Relaxed point defects in Sr2Cu2ZrSe5 (C2/m)

Each is one defect in a periodic cell, named by the atoms that it adds and removes. Nearby atoms may have rearranged, and its site needn't be the most stable one. Unless it was free, the lattice is the bulk crystal's, which may come from another functional.

Sr in place of one Zr atom (Cu10Se25Sr11Zr4, charge -2), relaxed in r2SCAN:
50
Lattice="-4.161 0 8.5574 -6.7919 10.1021 0.0157 -6.7919 -10.1021 0.0157" pbc="T T T"
Sr -6.791 -10.098 0.017
Zr -6.791 2.04 0.015
Se -8.638 -3.976 0.495
Se -8.675 0.006 0.476
Se -8.634 3.984 0.492
Se -1.939 -2.25 0.558
Se -1.936 2.263 0.554
Cu -7.24 -4.032 2.434
Cu -7.274 0.003 2.422
Cu -7.242 4.041 2.434
Cu -7.223 -8.053 2.489
Cu -7.222 8.062 2.488
Sr -10.373 -6.045 2.58
Se -5.929 -6.035 2.62
Sr -10.416 -1.992 2.556
Se -5.942 -2.012 2.598
Sr -3.609 0.013 2.645
Sr -10.413 2.006 2.555
Se -5.947 2.021 2.597
Sr -10.371 6.04 2.576
Se -5.927 6.042 2.623
Se -12.716 0.004 2.893
Se -8.873 -8.043 4.294
Se -8.871 -4.003 4.292
Se -8.873 0.004 4.294
Se -8.872 4.011 4.294
Se -8.874 8.053 4.292
Se -5.025 0.002 5.693
Sr -14.133 0.012 5.942
Se -11.812 -6.037 5.962
Sr -7.37 -6.049 6.008
Se -11.799 -2.015 5.988
Sr -7.33 -1.99 6.036
Se -11.796 2.021 5.991
Sr -7.329 2.005 6.034
Se -11.815 6.043 5.965
Sr -7.37 6.044 6.008
Cu -10.517 -8.055 6.105
Cu -10.52 8.059 6.101
Cu -10.502 -4.034 6.15
Cu -10.472 0.001 6.167
Cu -10.501 4.04 6.154
Se -15.802 -2.251 8.032
Se -15.807 2.26 8.036
Se -9.106 -3.978 8.089
Se -9.07 0.004 8.114
Se -9.108 3.985 8.097
Zr -10.954 -6.087 8.572
Zr -10.953 -2.032 8.572
Zr -10.951 6.097 8.572

Cu in place of one Se atom (Cu11Se24Sr10Zr5, charge +1), loosely relaxed in r2SCAN:
50
Lattice="-4.161 0 8.5574 -6.7919 10.1021 0.0157 -6.7919 -10.1021 0.0157" pbc="T T T"
Zr -13.564 -0.001 0.038
Zr -6.796 -6.155 0.079
Zr -6.795 6.155 0.08
Zr -6.622 -2.235 0.191
Zr -6.627 2.235 0.193
Se -1.849 -2 0.482
Se -1.85 1.999 0.486
Se -8.594 -4.076 0.56
Se -8.596 4.076 0.562
Cu -7.404 0 1.871
Sr -3.612 -0.005 2.443
Cu -7.287 -8.095 2.472
Sr -10.362 -2.034 2.504
Sr -10.363 2.03 2.503
Cu -7.288 8.094 2.469
Sr -10.439 -6.019 2.581
Cu -7.274 -4.034 2.571
Cu -7.276 4.035 2.573
Sr -10.436 6.023 2.58
Se -5.983 -6.09 2.698
Se -6.015 -1.968 2.717
Se -12.743 -0.001 2.687
Se -6.014 1.967 2.719
Se -5.983 6.09 2.697
Se -8.823 -0.004 4.098
Se -8.999 -8.037 4.234
Se -8.999 8.034 4.234
Se -8.983 -4.006 4.352
Se -8.984 4.008 4.353
Sr -14.273 -0.005 5.667
Cu -10.395 -0.004 5.906
Sr -7.396 -6.066 5.971
Sr -7.375 -1.991 5.975
Se -4.986 -0.003 6.011
Sr -7.377 1.987 5.977
Sr -7.396 6.068 5.97
Se -11.812 -6.045 6.062
Se -11.81 6.04 6.063
Cu -10.485 -8.061 6.178
Cu -10.537 -3.984 6.248
Cu -10.536 3.976 6.249
Cu -10.483 8.056 6.178
Se -11.896 -1.919 6.273
Se -11.899 1.914 6.271
Cu -12.021 -0.001 8.012
Se -9.073 -0.003 8.042
Se -9.025 -4.144 8.126
Se -15.853 -1.989 8.126
Se -15.851 1.984 8.122
Se -9.026 4.141 8.128

Cu in place of one Sr atom (Cu11Se25Sr9Zr5, charge -1), loosely relaxed in r2SCAN:
50
Lattice="-4.161 0 8.5574 -6.7919 10.1021 0.0157 -6.7919 -10.1021 0.0157" pbc="T T T"
Zr -6.753 -6.077 0.048
Zr -6.76 6.085 0.05
Se -8.65 -4.041 0.542
Se -1.834 -2.018 0.517
Se -8.634 -0.016 0.506
Se -1.837 1.993 0.515
Se -8.648 4.02 0.546
Cu -7.256 0.001 2.437
Cu -7.232 -8.063 2.48
Sr -10.369 -6.078 2.55
Cu -7.248 -4.066 2.495
Sr -3.702 -0.003 2.549
Cu -7.242 4.085 2.495
Cu -7.229 8.066 2.484
Sr -10.29 -2.043 2.629
Se -5.961 -2.045 2.646
Se -12.611 -0.001 2.58
Sr -10.291 2.039 2.631
Sr -10.369 6.074 2.551
Se -5.921 -6.072 2.669
Se -5.966 2.043 2.651
Se -5.911 6.075 2.668
Cu -14.496 -0.004 4.064
Se -8.918 -8.097 4.32
Se -8.822 -0.005 4.35
Se -8.92 8.09 4.323
Se -8.845 -4.124 4.364
Se -8.843 4.123 4.364
Se -11.796 -6.032 6.042
Se -11.775 -1.974 6.021
Se -5.015 -0.004 5.971
Se -11.771 1.967 6.019
Se -11.8 6.029 6.046
Sr -7.332 -6.216 6.083
Sr -7.36 -2.065 6.062
Sr -7.357 2.059 6.056
Sr -7.327 6.214 6.075
Cu -10.491 -8.073 6.185
Cu -10.488 -3.976 6.197
Cu -10.426 -0.002 6.196
Cu -10.491 3.983 6.198
Cu -10.49 8.071 6.187
Se -9.084 -4.071 8.145
Se -9.068 -0.015 8.148
Se -15.915 2.032 8.15
Se -9.088 4.048 8.147
Se -15.913 -2.058 8.151
Zr -17.71 0.004 8.528
Zr -10.979 -1.996 8.558
Zr -10.975 2.003 8.556

Cu in place of one Zr atom (Cu11Se25Sr10Zr4, charge -3), relaxed in r2SCAN:
50
Lattice="-4.161 0 8.5574 -6.7919 10.1021 0.0157 -6.7919 -10.1021 0.0157" pbc="T T T"
Zr -6.795 -6.045 0.018
Zr -6.794 -2.024 0.017
Zr -6.79 2.031 0.017
Zr -6.792 6.056 0.016
Se -8.629 -3.93 0.531
Se -1.938 -2.361 0.518
Se -8.668 0.003 0.537
Se -1.939 2.371 0.52
Se -8.625 3.937 0.53
Se -12.804 0.003 2.245
Sr -3.223 0.006 2.231
Cu -7.229 -7.992 2.432
Cu -7.231 8 2.433
Cu -7.197 -3.923 2.458
Sr -10.466 -1.987 2.524
Cu -7.249 0.002 2.462
Sr -10.463 1.992 2.527
Cu -7.196 3.933 2.459
Sr -10.345 -6.059 2.62
Se -5.931 -5.985 2.636
Se -5.838 -1.942 2.599
Se -5.84 1.949 2.599
Se -5.931 5.995 2.638
Sr -10.342 6.061 2.611
Se -8.866 -8.135 4.297
Se -8.871 -3.96 4.296
Se -8.873 0.001 4.295
Se -8.874 3.967 4.295
Se -8.872 8.141 4.294
Sr -7.399 -6.057 5.979
Se -11.813 -5.988 5.952
Se -11.906 -1.945 5.989
Se -11.904 1.946 5.99
Se -11.815 5.993 5.953
Sr -7.4 6.061 5.973
Cu -10.548 -3.927 6.132
Sr -7.282 -1.986 6.069
Cu -10.495 0 6.129
Sr -7.282 1.994 6.063
Cu -10.55 3.931 6.133
Cu -10.513 -7.996 6.155
Cu -10.511 7.999 6.16
Se -4.944 0.002 6.309
Sr -14.514 0.001 6.359
Se -9.118 -3.932 8.06
Se -15.802 -2.365 8.068
Se -9.075 0.002 8.053
Se -15.81 2.368 8.074
Se -9.118 3.936 8.06
Cu -10.92 -10.045 8.543

Zr in place of one Se atom (Cu10Se24Sr10Zr6, charge +2, atomic moments summing to 1.2 μB), relaxed in r2SCAN:
50
Lattice="-4.161 0 8.5574 -6.7919 10.1021 0.0157 -6.7919 -10.1021 0.0157" pbc="T T T"
Zr -6.867 -5.955 0.119
Zr -6.877 5.927 0.118
Zr -6.61 -2.031 0.248
Zr -6.624 2.014 0.243
Se -1.724 -1.989 0.388
Se -1.725 1.989 0.388
Se -8.624 -4.082 0.593
Se -8.642 4.076 0.595
Cu -7.734 -0.006 1.947
Cu -7.234 -8.075 2.398
Cu -7.223 8.083 2.393
Sr -10.481 -6 2.54
Se -12.654 0.002 2.521
Sr -3.621 -0.005 2.47
Sr -10.478 5.999 2.541
Cu -7.291 -4.044 2.597
Sr -10.367 -2.073 2.627
Sr -10.366 2.067 2.64
Cu -7.297 4.038 2.595
Se -5.963 -6.075 2.676
Se -5.966 6.071 2.667
Se -6.103 -1.928 2.787
Se -6.107 1.921 2.782
Se -8.982 -7.948 4.139
Se -8.977 7.938 4.134
Se -8.948 -0.006 4.333
Se -8.97 -4.014 4.397
Se -8.965 4.013 4.402
Sr -14.127 -0.007 5.038
Se -4.859 -0.001 5.92
Sr -7.429 -6.027 6.022
Sr -7.286 -2.016 5.982
Sr -7.286 2.01 5.981
Sr -7.431 6.029 6.034
Se -11.696 -6.04 6.061
Se -11.686 6.042 6.062
Cu -10.326 -8.093 6.176
Cu -10.541 -0.002 6.198
Cu -10.314 8.102 6.173
Cu -10.556 -3.911 6.264
Cu -10.561 3.907 6.263
Se -12.053 -1.871 6.414
Se -12.046 1.876 6.384
Se -9.073 -4.037 8.147
Se -15.554 -1.812 8.077
Zr -13.338 0.027 8.085
Se -9.038 -0.003 8.116
Se -15.57 1.851 8.085
Se -9.08 4.036 8.15
Zr -17.621 -0.009 8.471

Zr in place of one Se atom (Cu10Se24Sr10Zr6, charge +4), loosely relaxed in r2SCAN:
50
Lattice="-4.161 0 8.5574 -6.7919 10.1021 0.0157 -6.7919 -10.1021 0.0157" pbc="T T T"
Zr -6.712 -2.006 0.08
Zr -6.712 2.006 0.078
Se -8.678 -3.973 0.432
Se -8.678 3.977 0.431
Se -1.931 -2.049 0.476
Se -1.928 2.051 0.477
Se -8.485 0.001 0.723
Cu -6.897 -8.627 2.111
Cu -6.897 8.63 2.106
Cu -7.28 -4.11 2.417
Cu -7.281 4.113 2.416
Se -6.02 -6.197 2.53
Sr -10.261 -2.094 2.527
Sr -3.562 0.003 2.478
Sr -10.26 2.096 2.528
Se -6.024 6.201 2.53
Sr -10.405 -6.036 2.585
Se -5.92 -2.078 2.613
Se -5.921 2.08 2.612
Sr -10.402 6.035 2.59
Cu -7.122 0.001 2.692
Se -8.491 -8.337 4.347
Se -8.87 -4.07 4.282
Zr -13.303 -0.005 4.314
Se -8.96 -0.001 4.271
Se -8.866 4.069 4.283
Se -8.498 8.333 4.346
Se -4.973 0 5.728
Se -11.678 -6.107 5.887
Sr -7.279 -6.016 5.936
Se -11.907 -1.889 5.897
Se -11.906 1.887 5.895
Sr -7.28 6.014 5.94
Se -11.676 6.104 5.885
Cu -10.324 -8.151 6.026
Sr -7.385 -2.033 5.959
Sr -7.386 2.033 5.961
Cu -10.326 8.15 6.027
Cu -10.533 -3.972 6.08
Cu -10.533 3.968 6.08
Cu -10.469 -0.001 6.174
Sr -14.449 0.001 7.049
Se -9.147 -4.017 8.048
Se -9.146 4.017 8.048
Se -9.092 -0.001 8.091
Se -16.144 -1.996 8.258
Zr -4.473 0.002 8.255
Se -16.144 2 8.257
Zr -11.036 -5.938 8.513
Zr -11.037 5.94 8.513

Zr in place of one Se atom (Cu10Se24Sr10Zr6, charge +6), loosely relaxed in r2SCAN:
50
Lattice="-4.161 0 8.5574 -6.7919 10.1021 0.0157 -6.7919 -10.1021 0.0157" pbc="T T T"
Zr -6.817 5.825 0.031
Zr -6.731 1.987 0.388
Se -8.719 -3.955 0.483
Se -8.631 3.942 0.52
Se -1.997 -2.296 0.638
Se -8.562 0.072 0.797
Cu -6.253 -8.171 0.963
Se -1.83 1.653 1.075
Se -12.351 -0.144 2.098
Sr -10.458 -6 2.321
Sr -3.953 -0.184 2.331
Cu -7.419 -4.171 2.498
Cu -7.285 4.116 2.516
Se -6.206 -6.299 2.62
Se -5.995 6.136 2.596
Cu -7.235 8.225 2.598
Sr -10.166 -2.147 2.716
Se -6.161 -2.11 2.716
Sr -10.189 2.094 2.671
Cu -7.255 0.08 2.794
Se -5.932 2.096 2.822
Sr -10.641 5.998 2.768
Zr -13.961 1.225 3.478
Se -8.868 4.166 4.337
Se -8.571 9.209 4.317
Se -8.983 -4.347 4.353
Se -9.003 0.024 4.445
Se -12.244 1.893 5.445
Sr -7.376 -2.062 5.825
Se -5.061 0.065 5.927
Se -11.617 6.157 5.915
Cu -10.294 8.319 5.905
Se -11.917 -1.954 6.025
Cu -10.661 3.904 5.961
Sr -7.399 6.146 6.023
Se -11.881 -6.038 6.105
Cu -10.554 -3.941 6.142
Sr -7.49 2.053 6.071
Sr -7.207 -5.805 6.167
Cu -10.742 0.118 6.176
Cu -10.888 -8.1 6.817
Sr -14.265 0.021 6.939
Se -15.684 2.524 7.923
Se -9.24 0.077 8.045
Se -9.229 3.897 7.988
Se -9.238 7.928 8.026
Se -9.101 -3.789 8.105
Zr -4.512 -0.521 8.398
Zr -10.865 -5.645 8.468
Zr -11.037 -1.929 8.533

Zr in place of one Se atom (Cu10Se24Sr10Zr6, charge +3, atomic moments summing to 0.6 μB), relaxed in r2SCAN:
50
Lattice="-4.161 0 8.5574 -6.7919 10.1021 0.0157 -6.7919 -10.1021 0.0157" pbc="T T T"
Zr -6.928 -5.943 0.119
Zr -6.897 5.958 0.112
Zr -6.55 -2.055 0.22
Zr -6.567 2.052 0.218
Se -1.741 -1.992 0.377
Se -1.735 1.985 0.37
Se -8.646 -4.065 0.6
Se -8.633 4.073 0.589
Cu -7.736 -0.007 1.881
Cu -7.219 -8.064 2.36
Cu -7.228 8.101 2.373
Se -12.643 0.01 2.474
Sr -3.657 0.007 2.537
Se -5.955 -6.066 2.635
Sr -10.493 -6.007 2.586
Cu -7.301 -4.052 2.595
Cu -7.299 4.062 2.593
Sr -10.466 6.01 2.574
Sr -10.384 -2.064 2.713
Sr -10.37 2.065 2.689
Se -5.973 6.083 2.652
Se -6.16 -1.904 2.769
Se -6.167 1.908 2.77
Se -8.951 -7.942 4.126
Se -8.953 7.957 4.136
Se -8.94 -0.001 4.35
Se -8.951 -4.026 4.418
Se -8.954 4.02 4.413
Sr -14.064 0.013 4.995
Se -4.823 0 5.895
Se -11.676 -6.042 6.05
Sr -7.395 -6.042 6.015
Sr -7.266 -2.003 5.971
Sr -7.271 1.998 5.973
Se -11.676 6.034 6.05
Sr -7.401 6.036 6.003
Cu -10.299 -8.08 6.156
Cu -10.51 -0.004 6.227
Cu -10.307 8.079 6.161
Cu -10.564 -3.896 6.262
Cu -10.559 3.889 6.262
Se -12.057 -1.846 6.463
Se -12.049 1.839 6.459
Se -9.076 -4.028 8.141
Se -15.579 -1.862 8.092
Se -9.017 -0.005 8.142
Se -15.54 1.796 8.065
Se -9.07 4.018 8.145
Zr -13.535 -0.032 8.154
Zr -17.659 -0.011 8.459

Zr in place of one Sr atom (Cu10Se25Sr9Zr6, charge +2), loosely relaxed in r2SCAN:
50
Lattice="-4.161 0 8.5574 -6.7919 10.1021 0.0157 -6.7919 -10.1021 0.0157" pbc="T T T"
Zr -6.835 -1.98 0.13
Zr -6.835 1.982 0.13
Se -8.665 -4.037 0.518
Se -1.854 -2.005 0.526
Se -8.672 0.003 0.505
Se -1.853 2.006 0.525
Se -8.665 4.038 0.517
Cu -7.293 0.002 2.443
Sr -3.566 0.004 2.441
Cu -7.235 -8.064 2.5
Cu -7.242 -4.031 2.456
Se -12.607 0.001 2.513
Cu -7.242 4.035 2.455
Cu -7.235 8.067 2.499
Sr -10.37 -6.097 2.614
Se -5.913 -6.04 2.569
Sr -10.274 -2.089 2.596
Se -5.94 -2 2.633
Se -5.94 2.003 2.631
Sr -10.273 2.093 2.597
Se -5.912 6.043 2.569
Sr -10.368 6.093 2.616
Se -8.84 -4.123 4.323
Se -8.861 0 4.321
Se -8.838 4.124 4.323
Se -8.68 -8.279 4.421
Se -8.683 8.28 4.419
Zr -13.565 0 4.869
Se -11.801 -6.063 5.95
Se -11.928 -1.947 5.947
Se -5.027 0.001 5.853
Se -11.925 1.945 5.945
Se -11.798 6.06 5.947
Cu -10.5 -8.079 6.138
Cu -10.544 -4.01 6.087
Sr -7.414 -2.052 6.063
Cu -10.555 -0.002 6.104
Sr -7.415 2.054 6.064
Cu -10.543 4.006 6.087
Cu -10.501 8.08 6.137
Sr -7.397 -6.089 6.153
Sr -7.398 6.088 6.154
Se -9.172 -3.983 8.074
Se -15.961 -2.03 8.128
Se -9.164 0 8.067
Se -15.961 2.031 8.128
Se -9.171 3.982 8.075
Zr -4.169 0.001 8.309
Zr -10.948 -6.042 8.564
Zr -10.947 6.043 8.564

Zr in place of one Cu atom (Cu9Se25Sr10Zr6, charge +3), relaxed in r2SCAN:
50
Lattice="-4.161 0 8.5574 -6.7919 10.1021 0.0157 -6.7919 -10.1021 0.0157" pbc="T T T"
Zr -6.764 -6.127 0.034
Zr -6.764 6.128 0.036
Zr -13.598 0 0.069
Zr -6.819 -2.192 0.185
Zr -6.818 2.191 0.186
Se -8.587 -0.001 0.43
Se -8.642 -4.071 0.476
Se -1.841 -2.007 0.494
Se -1.84 2.006 0.493
Se -8.643 4.07 0.477
Cu -7.181 -0.001 2.332
Sr -10.392 -2.059 2.372
Sr -10.392 2.056 2.372
Cu -7.223 -8.11 2.45
Cu -7.284 -4.017 2.471
Cu -7.284 4.017 2.471
Cu -7.224 8.108 2.45
Se -5.972 -6.059 2.614
Sr -10.368 -6.029 2.637
Se -5.919 -2.018 2.619
Sr -3.498 -0.001 2.563
Se -5.921 2.017 2.621
Sr -10.367 6.025 2.636
Se -5.971 6.058 2.615
Se -12.675 -0.001 2.691
Se -8.756 -0.003 4.2
Se -8.867 -8.058 4.281
Se -8.887 -3.908 4.28
Se -8.888 3.905 4.281
Se -8.867 8.055 4.281
Zr -10.585 -0.001 5.883
Se -11.765 -6.025 5.988
Sr -7.476 -5.982 5.967
Se -11.907 -2.125 5.984
Se -4.961 -0.001 5.991
Se -11.912 2.118 5.986
Se -11.76 6.02 5.99
Sr -7.479 5.98 5.97
Cu -10.49 -8.051 6.126
Sr -7.225 -2.065 6.083
Sr -14.42 -0.002 6.084
Sr -7.228 2.061 6.084
Cu -10.491 8.049 6.127
Cu -10.422 -4.057 6.156
Cu -10.424 4.039 6.157
Se -9.162 -0.003 8.005
Se -9.093 -4.034 8.135
Se -15.896 -2.025 8.104
Se -15.897 2.022 8.104
Se -9.093 4.03 8.136
